Relaxed point defects in PuCo3 (C2/m)

Each is one defect in a periodic cell, named by the atoms that it adds and removes. Nearby atoms may have rearranged, and its site needn't be the most stable one. Unless it was free, the lattice is the bulk crystal's, which may come from another functional.

One interstitial H atom (Co9HPu3, net moment 3.1 μB), relaxed in r2SCAN with the lattice free:
13
Lattice="0.0886 -5.1595 -0.1214 -4.1844 -2.4954 0.052 2.6773 4.8986 -8.0186" pbc="T T T"
H 0.646 -1.528 -8.08
Pu 2.738 -0.281 -8.106
Co -0.246 0.002 -7.993
Co 1.449 2.101 -8.045
Co 0.677 -1.505 -6.196
Co -1.478 -0.139 -5.964
Co 0.629 1.085 -6.013
Pu -1.414 -2.672 -4.651
Co 1.399 -2.73 -4.096
Pu -0.061 -0.124 -3.369
Co 0.004 -2.656 -2.055
Co -2.104 -3.881 -2.006
Co -2.151 -1.291 -1.824
